Relaxed structures from a DFT study of SF6 adsorbed on Si(100)-(2×1), with one Cl on each dimer atom

They can include metastable forms and reference structures, such as a clean host or a free molecule. Learned potentials proposed many of the starting structures, and made any amorphous part.

A slab (Cl8F6H16SSi56), relaxed in r2SCAN+rVV10 with the first 32 atoms held:
87
Lattice="10.8715 0 0 0 10.8715 0 0 0 32" pbc="T T F"
H 0.805 0.805 5.004
H 6.24 0.804 5
H 1.913 1.913 5.004
H 7.35 1.914 5
H 3.523 3.523 5.004
H 8.958 3.522 5
H 4.63 4.63 5.004
H 10.068 4.632 5
H 0.804 6.24 5
H 6.241 6.241 5.004
H 7.348 7.348 5.004
H 1.914 7.35 5
H 3.522 8.958 5
H 8.959 8.959 5.004
H 4.632 10.068 5
H 10.066 10.066 5.004
Si 0 0 5.927
Si 5.436 0 5.927
Si 2.718 2.718 5.927
Si 8.154 2.718 5.927
Si 0 5.436 5.927
Si 5.436 5.436 5.927
Si 2.718 8.154 5.927
Si 8.154 8.154 5.927
Si 4.077 1.359 7.286
Si 9.513 1.359 7.286
Si 1.359 4.077 7.286
Si 6.795 4.077 7.286
Si 4.077 6.795 7.286
Si 9.513 6.795 7.286
Si 1.359 9.513 7.286
Si 6.795 9.513 7.286
Si 8.132 0.022 8.643
Si 5.458 2.696 8.643
Si 10.85 2.74 8.643
Si 8.176 5.415 8.643
Si 2.696 5.458 8.643
Si 0.022 8.132 8.643
Si 5.414 8.176 8.643
Si 2.74 10.85 8.643
Si 1.359 1.359 9.923
Si 4.077 4.077 9.922
Si 6.795 6.795 9.922
Si 9.513 9.512 9.922
Si 6.795 1.36 10.076
Si 9.513 4.077 10.077
Si 1.359 6.795 10.077
Si 4.077 9.513 10.077
Si 0 0 11.244
Si 2.718 2.718 11.245
Si 5.435 5.436 11.244
Si 8.154 8.154 11.245
Si 5.436 0.001 11.473
Si 8.154 2.719 11.473
Si 0 5.436 11.475
Si 2.718 8.153 11.474
Si 9.579 1.294 12.724
Si 4.013 1.425 12.725
Si 1.425 4.012 12.726
Si 6.73 4.143 12.723
Si 4.142 6.729 12.725
Si 9.448 6.861 12.726
Si 6.861 9.448 12.725
Si 1.294 9.578 12.725
Si 2.216 0.503 13.937
Si 0.505 2.213 13.936
Si 4.934 3.221 13.938
Si 3.224 4.932 13.938
Si 7.648 5.941 13.936
Si 5.939 7.652 13.937
Si 10.367 8.659 13.938
Si 8.657 10.37 13.938
Cl 2.711 0.008 15.873
Cl 0.007 2.703 15.872
Cl 5.432 2.725 15.873
Cl 2.729 5.426 15.874
Cl 8.138 5.443 15.872
Cl 5.443 8.147 15.873
Cl 10.861 8.164 15.874
Cl 8.161 10.868 15.873
F 0.059 5.49 17.733
F 9.449 4.019 18.509
F 9.345 6.15 19.146
F 0.698 3.923 19.177
S 10.458 5.037 19.164
F 0.595 6.053 19.817
F 9.985 4.585 20.594

A slab (Cl8F6H16SSi56), relaxed in r2SCAN+rVV10 with the first 32 atoms held:
87
Lattice="10.8715 0 0 0 10.8715 0 0 0 32" pbc="T T F"
H 0.805 0.805 5.004
H 6.24 0.804 5
H 1.913 1.913 5.004
H 7.35 1.914 5
H 3.523 3.523 5.004
H 8.958 3.522 5
H 4.63 4.63 5.004
H 10.068 4.632 5
H 0.804 6.24 5
H 6.241 6.241 5.004
H 7.348 7.348 5.004
H 1.914 7.35 5
H 3.522 8.958 5
H 8.959 8.959 5.004
H 4.632 10.068 5
H 10.066 10.066 5.004
Si 0 0 5.927
Si 5.436 0 5.927
Si 2.718 2.718 5.927
Si 8.154 2.718 5.927
Si 0 5.436 5.927
Si 5.436 5.436 5.927
Si 2.718 8.154 5.927
Si 8.154 8.154 5.927
Si 4.077 1.359 7.286
Si 9.513 1.359 7.286
Si 1.359 4.077 7.286
Si 6.795 4.077 7.286
Si 4.077 6.795 7.286
Si 9.513 6.795 7.286
Si 1.359 9.513 7.286
Si 6.795 9.513 7.286
Si 8.132 0.022 8.643
Si 5.457 2.697 8.643
Si 10.85 2.74 8.643
Si 8.176 5.414 8.643
Si 2.696 5.458 8.643
Si 0.022 8.132 8.643
Si 5.414 8.176 8.643
Si 2.74 10.85 8.643
Si 1.359 1.359 9.923
Si 4.077 4.077 9.923
Si 6.795 6.794 9.922
Si 9.513 9.513 9.922
Si 6.795 1.36 10.077
Si 9.513 4.077 10.077
Si 1.359 6.795 10.077
Si 4.077 9.513 10.077
Si 0 0 11.245
Si 2.718 2.718 11.246
Si 5.436 5.436 11.245
Si 8.154 8.153 11.242
Si 5.435 0.001 11.473
Si 8.154 2.719 11.475
Si 0 5.436 11.474
Si 2.718 8.154 11.474
Si 9.579 1.295 12.725
Si 4.012 1.425 12.726
Si 1.424 4.012 12.727
Si 6.729 4.143 12.727
Si 4.142 6.73 12.725
Si 9.447 6.861 12.724
Si 6.86 9.448 12.721
Si 1.294 9.578 12.725
Si 2.216 0.503 13.939
Si 0.505 2.213 13.939
Si 4.932 3.222 13.941
Si 3.221 4.933 13.94
Si 7.649 5.943 13.936
Si 5.938 7.653 13.937
Si 10.368 8.658 13.937
Si 8.656 10.367 13.934
Cl 2.711 0.008 15.875
Cl 0.008 2.704 15.875
Cl 5.429 2.724 15.876
Cl 2.725 5.429 15.875
Cl 8.145 5.452 15.872
Cl 5.443 8.149 15.872
Cl 10.861 8.165 15.874
Cl 8.153 10.859 15.868
F 8.207 2.879 17.747
F 6.9 1.303 18.622
F 9.111 1.17 18.848
S 8.024 2.257 19.181
F 6.934 3.343 19.512
F 9.145 3.21 19.737
F 7.839 1.634 20.614

A slab (Cl8F6H16SSi56), relaxed in r2SCAN+rVV10 with the first 32 atoms held:
87
Lattice="10.8715 0 0 0 10.8715 0 0 0 32" pbc="T T F"
H 0.805 0.805 5.004
H 6.24 0.804 5
H 1.913 1.913 5.004
H 7.35 1.914 5
H 3.523 3.523 5.004
H 8.958 3.522 5
H 4.63 4.63 5.004
H 10.068 4.632 5
H 0.804 6.24 5
H 6.241 6.241 5.004
H 7.348 7.348 5.004
H 1.914 7.35 5
H 3.522 8.958 5
H 8.959 8.959 5.004
H 4.632 10.068 5
H 10.066 10.066 5.004
Si 0 0 5.927
Si 5.436 0 5.927
Si 2.718 2.718 5.927
Si 8.154 2.718 5.927
Si 0 5.436 5.927
Si 5.436 5.436 5.927
Si 2.718 8.154 5.927
Si 8.154 8.154 5.927
Si 4.077 1.359 7.286
Si 9.513 1.359 7.286
Si 1.359 4.077 7.286
Si 6.795 4.077 7.286
Si 4.077 6.795 7.286
Si 9.513 6.795 7.286
Si 1.359 9.513 7.286
Si 6.795 9.513 7.286
Si 8.132 0.022 8.643
Si 5.458 2.696 8.643
Si 10.85 2.74 8.643
Si 8.176 5.414 8.643
Si 2.696 5.458 8.643
Si 0.022 8.132 8.643
Si 5.414 8.175 8.643
Si 2.74 10.85 8.643
Si 1.359 1.359 9.922
Si 4.077 4.077 9.922
Si 6.795 6.795 9.922
Si 9.513 9.513 9.922
Si 6.795 1.359 10.077
Si 9.513 4.077 10.077
Si 1.359 6.795 10.077
Si 4.077 9.512 10.077
Si 0 0 11.244
Si 2.718 2.718 11.243
Si 5.436 5.436 11.245
Si 8.154 8.154 11.244
Si 5.436 0 11.473
Si 8.154 2.718 11.473
Si 0 5.436 11.473
Si 2.718 8.153 11.474
Si 9.578 1.294 12.724
Si 4.012 1.425 12.723
Si 1.424 4.011 12.724
Si 6.73 4.142 12.725
Si 4.143 6.729 12.726
Si 9.447 6.86 12.724
Si 6.86 9.447 12.724
Si 1.293 9.578 12.724
Si 2.213 0.505 13.934
Si 0.503 2.215 13.937
Si 4.933 3.221 13.937
Si 3.222 4.931 13.937
Si 7.651 5.939 13.938
Si 5.941 7.65 13.938
Si 10.367 8.658 13.936
Si 8.657 10.368 13.937
Cl 2.71 0.013 15.87
Cl 0.009 2.708 15.873
Cl 5.428 2.725 15.873
Cl 2.726 5.423 15.873
Cl 8.146 5.444 15.874
Cl 5.449 8.148 15.874
Cl 10.861 8.165 15.872
Cl 8.164 10.863 15.874
F 2.763 8.062 17.707
F 1.313 9.375 18.768
F 3.493 9.822 18.859
S 2.597 8.568 19.188
F 1.703 7.314 19.513
F 3.883 7.761 19.605
F 2.432 9.072 20.668

A slab (Cl8F6H16SSi56), relaxed in r2SCAN+rVV10 with the first 32 atoms held:
87
Lattice="10.8715 0 0 0 10.8715 0 0 0 32" pbc="T T F"
H 0.805 0.805 5.004
H 6.24 0.804 5
H 1.913 1.913 5.004
H 7.35 1.914 5
H 3.523 3.523 5.004
H 8.958 3.522 5
H 4.63 4.63 5.004
H 10.068 4.632 5
H 0.804 6.24 5
H 6.241 6.241 5.004
H 7.348 7.348 5.004
H 1.914 7.35 5
H 3.522 8.958 5
H 8.959 8.959 5.004
H 4.632 10.068 5
H 10.066 10.066 5.004
Si 0 0 5.927
Si 5.436 0 5.927
Si 2.718 2.718 5.927
Si 8.154 2.718 5.927
Si 0 5.436 5.927
Si 5.436 5.436 5.927
Si 2.718 8.154 5.927
Si 8.154 8.154 5.927
Si 4.077 1.359 7.286
Si 9.513 1.359 7.286
Si 1.359 4.077 7.286
Si 6.795 4.077 7.286
Si 4.077 6.795 7.286
Si 9.513 6.795 7.286
Si 1.359 9.513 7.286
Si 6.795 9.513 7.286
Si 8.132 0.022 8.643
Si 5.458 2.697 8.643
Si 10.85 2.74 8.643
Si 8.175 5.415 8.643
Si 2.696 5.458 8.643
Si 0.022 8.132 8.643
Si 5.414 8.175 8.643
Si 2.74 10.85 8.643
Si 1.359 1.359 9.922
Si 4.077 4.078 9.922
Si 6.795 6.795 9.923
Si 9.513 9.513 9.923
Si 6.795 1.359 10.077
Si 9.513 4.077 10.077
Si 1.359 6.795 10.077
Si 4.077 9.512 10.077
Si 0 0 11.245
Si 2.718 2.718 11.242
Si 5.436 5.436 11.245
Si 8.154 8.154 11.245
Si 5.436 -0.001 11.473
Si 8.154 2.719 11.473
Si 0 5.436 11.473
Si 2.718 8.153 11.475
Si 9.578 1.294 12.724
Si 4.012 1.425 12.722
Si 1.424 4.011 12.723
Si 6.73 4.143 12.725
Si 4.143 6.729 12.727
Si 9.447 6.86 12.726
Si 6.86 9.447 12.725
Si 1.293 9.578 12.726
Si 2.215 0.506 13.934
Si 0.503 2.215 13.936
Si 4.934 3.219 13.936
Si 3.222 4.929 13.935
Si 7.651 5.939 13.939
Si 5.941 7.65 13.939
Si 10.366 8.659 13.938
Si 8.656 10.37 13.937
Cl 2.715 0.017 15.87
Cl 0.008 2.709 15.873
Cl 5.429 2.723 15.872
Cl 2.724 5.417 15.872
Cl 8.147 5.443 15.874
Cl 5.448 8.15 15.875
Cl 10.858 8.169 15.876
Cl 8.16 10.866 15.873
F 2.688 8.033 17.685
F 3.828 9.644 18.712
F 1.604 9.617 18.811
S 2.745 8.589 19.155
F 3.888 7.563 19.498
F 1.664 7.534 19.595
F 2.804 9.146 20.625
